Relaxed point defects in Cu2GeO3 (Cc)

Each is one defect in a periodic cell, named by the atoms that it adds and removes. Nearby atoms may have rearranged, and its site needn't be the most stable one. Unless it was free, the lattice is the bulk crystal's, which may come from another functional.

Ir in place of one Ge atom (Cu24Ge11IrO36, charge -1, atomic moments summing to 2 μB), loosely relaxed in r2SCAN:
72
Lattice="-6.5799 -5.3243 -5.1152 -6.5799 5.3243 -5.1152 3.2938 0 -10.2103" pbc="T T T"
Ir -8.148 0.766 -17.165
O -5.194 2.941 -15.9
O -5.187 -0.818 -15.714
Ge -8.835 -0.877 -15.64
O -7.881 1.797 -15.564
Cu -6.322 0.814 -15.388
Ge -3.46 -0.932 -15.288
Cu -3.333 -4.334 -15.175
Cu -3.265 3.104 -15.016
Cu -5.99 -2.125 -14.524
O -8.836 -0.482 -13.767
O -3.304 -0.5 -13.557
O -5.892 0.946 -13.399
O -3.271 -4.648 -13.25
O -0.953 -2.842 -13.157
O -3.258 2.328 -13.216
O -5.906 -3.1 -12.92
Ge -9.641 0.902 -12.919
Cu -3.904 4.214 -12.912
Ge -4.223 0.904 -12.845
Cu -1.242 -1.018 -12.697
Cu -7.486 -1.27 -12.575
Cu -6.703 2.057 -12.104
Cu -1.175 2.097 -12.057
Cu -3.987 -3.437 -12.031
O -9.632 0.41 -11.155
O -4.163 0.511 -11.075
O 1.433 0.481 -11.083
O -6.737 -0.944 -10.812
O -4.006 4.006 -10.831
O -1.218 -0.585 -10.711
O -4.038 -2.31 -10.525
Ge 0.498 -0.927 -10.361
O -7.041 2.843 -10.418
O -1.384 2.873 -10.361
Ge -5.044 -0.908 -10.321
Ge -10.65 -0.826 -10.266
Cu -2.526 1.178 -10.066
Cu -5.006 -5.12 -10.009
Cu -8.355 1.357 -9.972
Cu -2.12 -1.966 -9.62
Cu -7.545 -1.976 -9.479
Cu -4.653 2.965 -9.455
O 0.628 -0.596 -8.576
O -4.973 -0.429 -8.553
O -10.65 -0.529 -8.531
O -4.759 -4.306 -8.292
O -7.671 0.725 -8.131
O -1.992 0.859 -8.127
O -2.211 -2.881 -7.836
O -7.94 -2.749 -7.844
O -5.13 2.344 -7.777
Cu -6.128 4.108 -7.759
Ge -0.272 0.736 -7.741
Ge -5.983 0.815 -7.69
Cu -3.465 -1.3 -7.602
Cu -9.017 2.055 -7.57
Cu -9.24 -0.921 -7.325
Cu -5.565 -3.122 -7.099
Cu -2.682 2.103 -6.911
O -0.188 0.259 -6.004
O -5.836 0.387 -5.925
O -5.718 4.574 -5.811
O -2.956 -0.835 -5.692
O -5.956 -2.449 -5.402
O -3.184 2.967 -5.347
Ge -1.272 -0.921 -5.18
Cu -4.436 1.468 -4.993
Cu -3.68 -2.146 -4.542
O -1.106 -0.297 -3.475
O -3.782 0.832 -3.1
Ge -2.071 0.977 -2.595

Ir in place of one Ge atom (Cu24Ge11IrO36, charge +1, atomic moments summing to 2 μB), loosely relaxed in r2SCAN:
72
Lattice="-6.5799 -5.3243 -5.1152 -6.5799 5.3243 -5.1152 3.2938 0 -10.2103" pbc="T T T"
Ir -8.198 1.485 -18.126
O -8.022 0.602 -16.169
O -5.193 -0.867 -15.824
Ge -8.857 -0.801 -15.462
O -5.277 2.91 -15.535
Ge -3.484 -0.824 -15.428
Cu -3.304 -4.138 -15.153
Cu -6.609 1.369 -15.138
Cu -3.098 3.188 -14.778
Cu -5.868 -2.093 -14.553
O -8.788 -0.496 -13.654
O -3.298 -0.475 -13.656
O -3.445 -4.652 -13.27
O -5.973 0.837 -13.312
O -3.365 2.344 -13.1
O -6.06 -2.993 -12.917
Ge -9.751 0.83 -12.889
Ge -4.271 0.854 -12.856
Cu -1.557 -1.234 -12.751
Cu -4.005 4.231 -12.751
Cu -7.391 -1.348 -12.553
Cu -3.995 -3.242 -12.183
Cu -6.704 2.04 -12.056
Cu -1.204 2.061 -12.103
O -4.093 0.427 -11.098
O -9.616 0.461 -11.124
O 1.429 0.425 -11.012
O -1.24 -0.859 -10.767
O -3.997 4.455 -10.78
O -6.759 -0.861 -10.702
O -4.189 -2.406 -10.493
O -1.412 2.98 -10.486
O -6.959 2.887 -10.412
Ge -5.044 -0.879 -10.266
Ge 0.441 -0.88 -10.217
Ge -10.571 -0.785 -10.202
Cu -5.47 -3.944 -10.095
Cu -8.001 1.017 -10.08
Cu -2.671 1.399 -10.058
Cu -1.97 -2.112 -9.572
Cu -4.712 3.222 -9.563
Cu -7.479 -2.115 -9.484
O 0.525 -0.5 -8.46
O -4.875 -0.411 -8.521
O -10.418 -0.289 -8.505
O -4.866 -4.607 -8.277
O -7.509 0.849 -8.174
O -2.106 0.923 -8.179
O -2.297 -2.975 -7.946
O -7.96 -2.915 -7.867
O -4.931 2.426 -7.87
Ge -0.417 0.827 -7.68
Ge -5.818 0.914 -7.708
Cu -6.179 4.005 -7.575
Cu -3.451 -1.364 -7.509
Cu -9.185 -1.249 -7.44
Cu -5.658 -3.219 -7.291
Cu -8.274 2.176 -7.044
Cu -2.766 2.178 -6.933
O -0.354 0.386 -5.922
O -5.768 0.505 -5.936
O -5.888 -2.3 -5.655
O -5.681 4.572 -5.658
O -3.01 -0.997 -5.588
O -3.134 2.996 -5.282
Ge -1.314 -0.958 -5.135
Cu -4.337 1.469 -4.863
Cu -4.162 -2.354 -4.667
O -1.139 -0.452 -3.392
O -3.364 -2.633 -2.968
O -3.836 0.67 -3.022
Ge -2.12 0.822 -2.552

Ir in place of one Ge atom (Cu24Ge11IrO36, charge -3), loosely relaxed in r2SCAN:
72
Lattice="-6.5799 -5.3243 -5.1152 -6.5799 5.3243 -5.1152 3.2938 0 -10.2103" pbc="T T T"
O -9.86 0.389 -18.257
Ir -8.032 0.623 -17.15
O -5.098 -0.85 -15.754
O -5.016 3.083 -15.844
Ge -8.827 -0.886 -15.609
O -7.741 1.818 -15.626
Cu -6.23 0.756 -15.423
Ge -3.394 -0.916 -15.26
Cu -5.867 -2.196 -14.653
Cu -3.125 3.285 -14.724
Cu -3.166 -3.802 -14.581
O -8.757 -0.448 -13.734
O -3.206 -0.465 -13.546
O -5.767 1.015 -13.465
O -0.848 -3.1 -13.372
O -3.174 2.398 -13.051
O -6.182 -3.084 -13.027
Ge -9.569 0.907 -12.873
Ge -4.123 0.943 -12.841
Cu -7.488 -1.543 -12.724
Cu -4.594 4.116 -12.568
Cu -1.294 -1.581 -12.358
Cu -6.567 2.211 -12.227
Cu -1.108 2.187 -12.05
Cu -3.931 -3.558 -12.036
O -9.6 0.475 -11.103
O -4.183 0.48 -11.086
O 1.355 0.572 -11.108
O -6.79 -0.882 -10.919
O -1.294 -0.578 -10.733
O -4.018 4.097 -10.673
O -4.127 -2.347 -10.605
Ge 0.468 -0.878 -10.474
O -7.023 2.881 -10.506
Ge -5.115 -0.925 -10.381
Ge -10.624 -0.815 -10.282
O -1.426 2.831 -10.297
Cu -5.293 -4.581 -10.106
Cu -2.592 1.234 -10.126
Cu -8.292 1.457 -9.829
Cu -2.221 -2.067 -9.653
Cu -7.564 -2.015 -9.615
Cu -4.688 3.057 -9.339
O 0.504 -0.588 -8.649
O -5.024 -0.479 -8.598
O -10.583 -0.675 -8.525
O -4.653 -4.328 -8.341
O -2.182 0.666 -8.165
O -7.759 0.603 -8.105
O -7.653 -2.823 -7.925
O -2.137 -2.874 -7.807
Ge -0.449 0.708 -7.82
O -5.271 2.3 -7.775
Ge -6.062 0.737 -7.724
Cu -3.468 -1.316 -7.642
Cu -9.055 -1.112 -7.452
Cu -6.438 3.925 -7.549
Cu -8.944 2.351 -7.366
Cu -5.506 -3.136 -7.182
Cu -2.827 2.035 -7.037
O -0.279 0.287 -6.064
O -5.813 0.38 -5.959
O -5.696 4.554 -5.788
O -2.98 -0.763 -5.714
O -5.858 -2.399 -5.485
O -3.115 3.014 -5.489
Ge -1.306 -0.925 -5.177
Cu -4.405 1.463 -5.036
Cu -3.621 -2.102 -4.577
O -1.101 -0.295 -3.486
O -3.695 1.059 -3.198
Ge -2.034 1.037 -2.624

Ir in place of one Ge atom (Cu24Ge11IrO36, charge -2, atomic moments summing to 1 μB), loosely relaxed in r2SCAN:
72
Lattice="-6.5799 -5.3243 -5.1152 -6.5799 5.3243 -5.1152 3.2938 0 -10.2103" pbc="T T T"
O -9.886 0.421 -18.227
Ir -8.047 0.577 -17.19
O -5.035 3.078 -15.873
O -5.123 -0.837 -15.719
O -7.783 1.795 -15.685
Ge -8.828 -0.919 -15.608
Cu -6.272 0.766 -15.4
Ge -3.398 -0.908 -15.273
Cu -3.128 3.287 -14.737
Cu -3.202 -3.818 -14.6
Cu -5.834 -2.226 -14.624
O -8.736 -0.455 -13.749
O -3.229 -0.473 -13.554
O -5.794 1.02 -13.459
O -0.86 -3.139 -13.411
O -3.204 2.403 -13.063
O -6.105 -3.088 -12.98
Ge -9.566 0.89 -12.881
Ge -4.143 0.938 -12.851
Cu -7.439 -1.505 -12.707
Cu -4.572 4.087 -12.595
Cu -1.31 -1.569 -12.442
Cu -6.582 2.212 -12.207
Cu -1.144 2.137 -12.051
Cu -3.929 -3.549 -11.997
O -9.586 0.464 -11.106
O -4.18 0.492 -11.095
O 1.374 0.593 -11.107
O -6.749 -0.901 -10.908
O -1.264 -0.613 -10.769
O -4.024 4.099 -10.672
O -4.056 -2.326 -10.581
Ge 0.493 -0.856 -10.472
O -7.037 2.888 -10.491
Ge -5.075 -0.926 -10.37
Ge -10.607 -0.832 -10.304
O -1.406 2.814 -10.301
Cu -5.284 -4.679 -10.08
Cu -2.599 1.22 -10.129
Cu -8.281 1.454 -9.823
Cu -2.126 -2.053 -9.636
Cu -7.521 -1.984 -9.585
Cu -4.71 3.068 -9.336
O 0.528 -0.57 -8.652
O -4.989 -0.458 -8.594
O -10.618 -0.744 -8.527
O -4.654 -4.338 -8.331
O -2.139 0.693 -8.181
O -7.757 0.592 -8.101
O -7.775 -2.733 -7.9
O -2.138 -2.887 -7.833
Ge -0.415 0.722 -7.806
O -5.288 2.312 -7.77
Ge -6.057 0.739 -7.727
Cu -3.434 -1.309 -7.644
Cu -6.44 3.94 -7.551
Cu -8.987 2.364 -7.385
Cu -9.158 -0.97 -7.338
Cu -5.527 -3.135 -7.198
Cu -2.793 2.053 -7.056
O -0.268 0.28 -6.058
O -5.815 0.383 -5.961
O -5.69 4.563 -5.775
O -2.982 -0.759 -5.715
O -5.903 -2.409 -5.504
O -3.111 2.996 -5.494
Ge -1.311 -0.912 -5.165
Cu -4.383 1.443 -5.036
Cu -3.626 -2.117 -4.602
O -1.1 -0.258 -3.481
O -3.723 1.012 -3.188
Ge -2.057 1.062 -2.625

Ir in place of one Ge atom (Cu24Ge11IrO36, atomic moments summing to 1 μB), loosely relaxed in r2SCAN:
72
Lattice="-6.5799 -5.3243 -5.1152 -6.5799 5.3243 -5.1152 3.2938 0 -10.2103" pbc="T T T"
Ir -8.575 1.011 -18.114
O -7.031 2.33 -17.973
O -7.844 0.527 -16.18
O -5.094 -0.893 -15.804
O -5.197 3.01 -15.647
Ge -8.822 -0.778 -15.464
Ge -3.388 -0.916 -15.388
Cu -6.469 1.408 -15.218
Cu -3.427 -4.01 -15.024
Cu -3.05 3.245 -14.725
Cu -5.846 -2.107 -14.587
O -8.755 -0.438 -13.665
O -3.235 -0.516 -13.62
O -3.808 -4.898 -13.357
O -5.866 0.925 -13.359
O -3.286 2.371 -13.077
O -6.153 -3.044 -12.995
Ge -9.681 0.906 -12.881
Ge -4.17 0.865 -12.875
Cu -7.42 -1.358 -12.578
Cu -4.578 3.988 -12.629
Cu -1.944 -1.771 -12.543
Cu -4.194 -3.36 -12.29
Cu -6.538 2.145 -12.087
Cu -1.107 2.172 -12.106
O -4.069 0.429 -11.114
O -9.581 0.48 -11.126
O 1.41 0.53 -11.024
O -1.267 -0.839 -10.877
O -6.718 -0.867 -10.796
O -3.965 4.472 -10.755
O -4.146 -2.416 -10.616
O -6.881 2.933 -10.421
O -1.405 2.985 -10.445
Ge -5.018 -0.905 -10.331
Ge -10.551 -0.798 -10.252
Ge 0.421 -0.848 -10.344
Cu -5.47 -3.948 -10.104
Cu -8.137 1.326 -10.058
Cu -2.701 1.482 -10.104
Cu -1.939 -2.094 -9.613
Cu -7.44 -2.049 -9.519
Cu -4.65 3.25 -9.506
O -4.877 -0.457 -8.574
O 0.341 -0.58 -8.545
O -10.405 -0.367 -8.534
O -4.777 -4.456 -8.309
O -7.561 0.723 -8.211
O -2.211 0.851 -8.212
O -2.17 -2.93 -7.945
O -7.737 -2.831 -7.852
O -5.034 2.37 -7.892
Ge -5.868 0.828 -7.748
Ge -0.519 0.791 -7.744
Cu -3.416 -1.352 -7.555
Cu -6.281 3.911 -7.528
Cu -9.059 -1.137 -7.446
Cu -5.495 -3.169 -7.16
Cu -8.384 2.099 -7.15
Cu -2.829 2.135 -6.981
O -5.736 0.409 -5.982
O -0.33 0.406 -5.979
O -5.659 4.567 -5.693
O -2.931 -0.975 -5.612
O -5.811 -2.414 -5.485
O -3.085 3.006 -5.353
Ge -1.24 -0.909 -5.116
Cu -4.354 1.446 -4.968
Cu -3.46 -2.19 -4.275
O -1.073 -0.357 -3.39
O -3.704 0.929 -3.125
Ge -2.033 0.975 -2.577
